Relaxed surfaces of AgCu2AsTe4 (I-4)

Miller indices refer to the conventional cell with roughly a = 6.0 Å, c = 12.0 Å. A slab's termination, or an adsorbate's site, needn't be the most stable one. Unless it was free, the lattice is the bulk crystal's, which may come from another functional.

A (102) slab (5 Ag, 5 As, 10 Cu and 20 Te atoms), relaxed in r2SCAN+rVV10 with the first 8 atoms held:
40
Lattice="6.0663 0 0 0 17.0782 0 0 0 23.1351" pbc="T T F"
Te 1.494 2.199 11.469
Te 1.656 14.914 11.542
Cu 0 4.23 11.562
Te 1.377 6.344 11.573
Cu 0 8.499 11.562
Ag 0 12.769 11.562
As 0 17.038 11.562
Te 1.539 10.54 11.666
Te 1.294 6.27 6.978
Te 1.788 2.412 7.21
As 5.873 4.116 7.209
Te 1.437 14.791 7.199
Te 1.688 10.522 7.375
Ag 0.569 0.139 7.915
Cu 0.48 8.404 7.946
Cu 0.505 12.66 8.013
Ag 2.825 6.308 9.209
Te 4.486 12.96 9.319
Cu 2.838 14.967 9.272
Cu 3.03 2.143 9.435
Te 4.385 17.027 9.415
Te 4.589 4.194 9.534
Te 4.616 8.386 9.48
As 3.146 10.621 9.513
Te 4.588 4.094 13.646
As 3.143 6.383 13.605
Te 4.514 8.697 13.626
Te 4.469 12.771 13.7
Cu 3.034 14.883 13.677
Te 4.482 17.001 13.735
Cu 2.948 10.716 13.781
Ag 2.635 2.087 14.006
Cu 0.542 4.219 15.1
Cu 0.418 16.951 15.219
Ag 0.552 8.538 15.283
Te 1.857 6.236 15.832
Te 1.609 14.853 15.798
Te 1.599 10.933 15.921
As 5.943 12.887 15.924
Te 1.02 2.047 16.169

A (102) slab (10 Ag, 10 As, 20 Cu and 40 Te atoms), relaxed in r2SCAN+rVV10 with the first 32 atoms held:
80
Lattice="6.0663 0 0 0 34.1564 0 0 0 25.0734" pbc="T T F"
Te 4.689 4.22 11.345
Te 4.528 8.583 11.273
Te 4.689 21.298 11.345
Te 4.528 25.661 11.273
Ag 3.033 2.075 11.366
As 3.033 6.344 11.366
Cu 3.033 10.614 11.366
Te 4.41 12.728 11.377
Cu 3.033 14.883 11.366
Ag 3.033 19.153 11.366
As 3.033 23.423 11.366
Cu 3.033 27.692 11.366
Te 4.41 29.806 11.377
Cu 3.033 31.962 11.366
Te 4.572 16.924 11.469
Te 4.572 34.002 11.469
Te 1.494 14.968 13.408
Te 1.494 32.046 13.408
Te 1.377 2.034 13.511
Cu 0 4.19 13.501
Ag 0 8.459 13.501
Te 1.656 10.605 13.48
As 0 12.729 13.501
Cu 0 16.998 13.501
Te 1.377 19.112 13.511
Cu 0 21.268 13.501
Ag 0 25.537 13.501
Te 1.656 27.683 13.48
As 0 29.807 13.501
Cu 0 34.076 13.501
Te 1.539 6.23 13.604
Te 1.539 23.308 13.604
Te 5.135 6.349 7.925
Te 1.825 6.216 8.766
Te 1.434 19.009 9.109
Te 1.805 32.401 9.128
Te 1.287 2.192 9.214
Te 1.754 15.077 9.161
As 5.938 16.905 9.187
Te 1.648 23.365 9.176
As 5.921 34.137 9.175
Cu 0.055 4.396 9.292
Te 1.495 10.26 9.331
Te 1.535 27.669 9.305
Cu 0.126 8.153 9.407
Cu 0.497 21.212 9.735
Ag 0.613 12.736 9.844
Cu 0.514 25.509 9.871
Ag 0.608 30.126 9.896
Te 4.303 4.127 15.471
Te 4.644 0.02 15.616
Te 4.424 8.354 15.621
Cu 3.045 10.504 15.623
Te 4.579 16.879 15.586
As 3.119 19.163 15.567
Te 4.503 21.465 15.551
Te 4.444 25.585 15.633
Te 4.455 12.651 15.666
Cu 2.959 23.503 15.713
Cu 2.89 27.606 15.689
Te 4.455 29.686 15.689
As 2.805 1.975 15.786
Cu 2.918 6.29 15.817
Ag 2.769 32.026 15.83
Ag 2.654 14.843 15.935
Ag 0.817 4.623 16.122
Cu 5.238 31.964 16.785
Cu 0.528 17.003 17.05
Cu 0.386 12.606 17.17
Ag 0.542 21.34 17.221
Cu 0.365 29.849 17.254
Te 1.564 10.488 17.708
As 5.906 8.52 17.846
Te 1.83 19.027 17.794
Te 1.568 23.763 17.827
Te 1.525 27.712 17.813
Te 1.509 6.507 17.944
As 5.883 25.694 17.873
Te 0.994 14.801 18.066
Te 1.265 32.004 18.106

A (110) slab (3 Ag, 3 As, 6 Cu and 12 Te atoms), relaxed in r2SCAN+rVV10 with the first 8 atoms held:
24
Lattice="7.3835 0 0 -2.3995 6.9827 0 0 0 25.3211" pbc="T T F"
Te 2.529 0.97 11.489
Ag 0 0 11.573
Cu 2.492 3.491 11.573
Te 4.889 4.275 11.656
Te 1.227 4.292 13.603
As 3.692 0 13.717
Cu -1.2 3.491 13.717
Te 6.215 0.936 13.832
Te 2.672 0.422 6.896
Te 5.002 4.39 7.488
Cu -1.821 6.811 8.037
Ag 2.789 2.772 8.126
Cu 3.52 0.078 9.248
Te 6.047 0.75 9.295
As -1.156 3.429 9.525
Te 1.315 4.496 9.561
Te 5.015 4.427 15.747
Te 2.344 0.848 15.873
Cu 4.936 6.974 15.908
Ag 2.398 3.629 16.012
Cu 1.563 6.631 17.41
Te 6.14 0.874 17.966
As 5.941 3.53 18.045
Te 1.076 4.306 18.287

A (112) slab (3 Ag, 3 As, 6 Cu and 12 Te atoms), relaxed in r2SCAN+rVV10 with the first 8 atoms held:
24
Lattice="7.3835 0 0 0 8.579 0 0 0 22.3528" pbc="T T F"
Cu 4.892 0 10.691
As 1.2 2.145 10.691
Ag 4.892 4.289 10.691
Cu 1.2 6.434 10.691
Te 6.157 6.549 11.492
Te 2.495 8.496 11.475
Te 6.06 2.03 11.628
Te 2.362 4.373 11.661
As 3.705 6.503 6.944
Ag 0.029 0.009 7.541
Cu 0.048 4.43 7.681
Cu 3.728 2.236 7.785
Te 1.266 2.319 7.919
Te 4.999 4.378 7.916
Te 4.837 0.015 8.139
Te 1.399 6.414 8.145
As 6.15 6.39 14.141
Cu 6.173 2.123 14.194
Cu 2.419 4.228 14.194
Ag 2.359 8.545 14.228
Te 3.742 2.21 14.863
Te 3.678 6.272 15.022
Te 0.029 4.216 15.09
Te 7.194 8.547 15.233

A (121) slab (4 Ag, 4 As, 8 Cu and 16 Te atoms), relaxed in r2SCAN+rVV10 with the first 13 atoms held:
32
Lattice="7.3835 0 0 0.0925 11.3184 0 0 0 24.544" pbc="T T F"
Te 3.757 4.971 10.256
Ag 4.984 9.713 10.508
Te 2.455 8.847 10.952
As 3.692 2.438 11.17
Te 1.169 1.529 11.419
Cu 2.492 6.482 11.831
Te 0.095 5.725 12.051
Cu 1.292 10.526 12.493
Te 6.249 9.828 12.902
Ag 7.384 3.251 13.154
Te 4.854 2.385 13.599
As 6.184 7.295 13.816
Te 3.661 6.385 14.065
Te 0.925 11.163 7.602
Te 6.68 3.963 7.823
As 1.293 8.74 8.557
Te 6.191 7.993 8.732
Ag 1.656 4.125 8.899
Cu 2.4 1.23 9.005
Cu 7.338 1.849 9.107
Te 4.948 0.892 9.401
Cu 6.286 5.622 9.737
Cu 4.976 0.028 14.543
Te 2.563 10.696 14.754
Cu 3.987 4.12 15.264
Ag 2.018 8.12 15.35
Te 1.483 3.42 15.482
Cu 6.779 4.623 16.212
Te 7.053 7.105 16.247
As 1.431 1.029 16.571
Te 6.164 0.582 16.734
Te 5.167 3.157 17.354

A (213) slab (5 Ag, 5 As, 10 Cu and 20 Te atoms), relaxed in r2SCAN+rVV10 with the first 15 atoms held:
40
Lattice="7.3835 0 0 2.492 13.3337 0 0 0 25.944" pbc="T T F"
As 1.2 1.156 11.131
Te 4.987 12.134 11.304
Ag 4.892 3.226 11.693
Te 6.06 0.8 12.005
Cu 1.2 5.296 12.254
Te 2.362 3.052 12.651
Cu 4.892 7.365 12.816
Te 6.157 5.196 13.057
As 8.583 9.435 13.378
Te 2.495 7.08 13.551
Ag 4.892 11.505 13.939
Te 6.06 9.08 14.251
Cu 6.091 0.242 14.501
Te 2.362 11.331 14.897
Cu 2.4 2.311 15.062
Te 6.857 12.413 7.818
Ag 6.543 0.428 8.301
Cu 3.952 1.449 8.577
Te 1.356 1.845 8.576
As 3.658 6.174 8.681
Te 4.95 3.81 8.964
Cu 7.43 3.925 8.98
Te 1.298 5.9 9.773
Ag 7.393 8.239 9.828
Te 4.762 7.988 10.319
Cu 7.31 12.739 10.291
Cu 3.573 10.207 10.554
Te 8.482 10.451 10.836
Te 3.721 0.147 15.178
As 6.128 4.309 15.553
Te 7.543 1.61 16.209
Ag 2.188 6.46 16.212
Te 3.636 4.12 16.337
Cu 5.951 8.483 16.704
Te 7.014 6.173 17.163
Cu 2.223 10.63 17.296
Te 3.536 8.529 17.358
As 6.167 12.781 17.716
Te 7.145 10.377 18.02
Te 3.507 12.758 17.998

A (114) slab (5 Ag, 5 As, 10 Cu and 20 Te atoms), relaxed in r2SCAN+rVV10 with the first 16 atoms held:
40
Lattice="8.579 0 0 4.2895 10.4745 0 0 0 25.5763" pbc="T T F"
Te 6.32 7.887 10.898
Te 10.838 7.751 10.993
Cu 6.434 10.442 10.951
As 10.724 10.442 10.951
Te 8.662 0.927 12.122
Ag 4.289 3.448 12.182
Cu 8.579 3.448 12.182
Te 4.206 0.74 12.253
Te 2.03 4.374 13.359
As 6.434 6.929 13.412
Cu 10.724 6.929 13.412
Te 6.549 4.238 13.454
Te 8.662 7.888 14.583
Ag 4.289 10.409 14.643
Cu 8.579 10.409 14.643
Te 4.206 7.701 14.714
Te 9.433 7.909 6.882
Te 3.607 7.506 7.098
Cu 8.873 10.039 8.012
As 2.304 3.468 8.317
Ag 4.525 9.669 8.449
Te 2.461 0.795 8.53
Te 6.622 0.962 8.544
Cu 6.636 3.345 9.297
Ag 8.571 7.361 9.421
Te 4.421 4.497 9.636
Cu 4.254 7.111 9.553
Te 8.849 4.437 9.8
Te 6.274 1.137 15.623
As 2.327 3.333 15.81
Cu 6.597 3.699 15.968
Te 2.396 0.326 16.501
Ag 7.639 6.265 16.641
Cu 4.89 6.804 17.016
Cu 4.546 9.336 17.032
Te 4.415 4.36 17.218
Te 8.83 3.94 17.313
Te 10.884 8.107 17.531
As 6.987 0.124 17.923
Te 6.633 8.321 18.166

A (123) slab (5 Ag, 5 As, 10 Cu and 20 Te atoms), relaxed in r2SCAN+rVV10 with the first 14 atoms held:
40
Lattice="7.3835 0 0 -2.492 13.3337 0 0 0 25.2519" pbc="T T F"
Cu 2.4 5.968 10.751
Te 4.929 1.494 10.96
As 6.091 3.898 11.313
Te -1.358 12.772 11.693
Ag 2.4 1.828 11.874
Te 2.304 10.897 12.219
Cu 3.599 13.092 12.436
Te -1.261 8.817 12.626
Cu -0.092 11.022 12.998
Te 2.437 6.548 13.206
As 3.599 8.952 13.559
Te 6.026 4.492 13.939
Ag -0.092 6.882 14.121
Te 2.304 2.617 14.466
Te 3.473 2.078 6.728
Te 7.246 0.492 7.673
Cu 1.532 2.287 8.311
Te 1.204 11.94 8.331
Cu 4.838 0.88 8.485
Ag 3.632 4.024 8.501
Te 4.999 9.747 8.582
As -1.313 12.065 9.124
Te 1.125 7.612 9.283
Ag 2.494 9.907 9.665
Te 4.841 5.889 9.966
Cu -1.174 8.142 10.153
Te 1.2 3.769 10.324
Cu 3.596 4.857 14.726
Te 5.997 0.635 14.851
Cu -0.063 2.77 15.283
Te 0.001 11.813 15.448
Ag 4.716 11.806 15.843
As 3.625 0.844 15.977
Te 3.605 9.396 16.217
Cu 1.129 9.731 16.27
Cu 4.707 7.219 16.744
Te -0.207 7.688 16.766
Te 3.601 5.088 17.273
Te -0.459 3.755 17.558
As 1.089 5.719 18.028

A (211) slab (4 Ag, 4 As, 8 Cu and 16 Te atoms), relaxed in r2SCAN+rVV10 with the first 13 atoms held:
32
Lattice="7.3835 0 0 -0.0925 11.3184 0 0 0 25.647" pbc="T T F"
Te 2.304 8.999 10.796
Cu 7.291 9.693 11.17
Te 1.134 4.864 11.633
Cu 6.091 5.649 11.831
Te 0.037 0.676 12.202
Ag 4.892 1.605 12.493
Te 6.122 8.057 12.694
As 3.599 8.88 13.154
Te 4.796 4.142 13.442
Cu 2.4 4.836 13.816
Te 3.626 0.008 14.28
Cu 1.2 0.792 14.477
Te 2.437 7.138 14.848
Te 7.142 2.817 8.616
Te 6.024 8.989 8.948
Ag 6.441 0.33 9.266
Te 5.431 6.064 9.346
Te 3.789 1.674 9.785
Cu 4.122 10.463 9.872
Cu 5.396 3.605 10.44
Ag 3.021 6.319 10.415
As 1.308 2.422 10.649
Ag 7.195 8.173 15.297
Te 1.697 3.085 15.637
As 6.132 3.839 15.675
Te 6.988 10.875 16.119
Cu 4.589 0.014 16.594
Cu 4.185 7.528 16.632
Te 4.211 2.525 17.011
Te 6.184 6.12 17.009
As 0.736 9.192 17.674
Te 3.303 9.509 17.942

A (116) slab (6 Ag, 6 As, 12 Cu and 24 Te atoms), relaxed in r2SCAN+rVV10 with the first 16 atoms held:
48
Lattice="8.579 0 0 0 14.2026 0 0 0 23.9709" pbc="T T F"
Te 0.083 6.5 10.83
Te 6.32 13.567 10.83
Te 4.206 6.293 10.927
Te 2.259 13.416 10.901
As 2.145 1.871 11.326
Cu 6.434 1.871 11.326
Cu 0 8.972 11.326
Ag 4.289 8.972 11.326
Te 4.373 2.613 12.645
Te 2.03 9.68 12.645
Te 8.496 2.406 12.742
Te 6.549 9.53 12.716
Ag 0 5.086 13.141
Cu 4.289 5.086 13.141
Cu 2.145 12.187 13.141
As 6.434 12.187 13.141
Te 3.543 13.834 6.946
Te 0.775 14.102 6.886
Te 5.26 7.237 7.102
Te 2.501 7.211 7.422
As 2.019 9.82 7.642
Cu 0.182 1.872 8.263
Cu 6.099 9.224 8.377
Ag 4.39 1.649 8.511
Te 2.168 3.246 9.012
Te 6.659 2.999 9.06
Te 8.349 10.205 9.101
Te 4.102 10.593 9.132
Ag 8.555 13.104 9.313
Cu 4.252 13.182 9.332
As 6.371 5.726 9.403
Cu 2.141 5.755 9.545
Te 6.295 5.949 14.335
Te 0.092 12.941 14.545
Te 4.264 12.788 14.566
Te 2.373 5.503 14.732
Cu 0.106 1.205 15.036
As 2.133 8.157 14.952
Cu 5.256 10.495 14.952
Ag 4.016 1.378 15.059
Cu 6.514 8.373 15.087
Cu 0.638 3.66 15.266
Ag 8.003 10.681 15.771
Te 6.5 2.195 16.032
As 7.258 4.607 16.356
Te 4.229 8.775 16.449
Te 1.941 1.963 16.626
Te 0.074 8.276 16.636
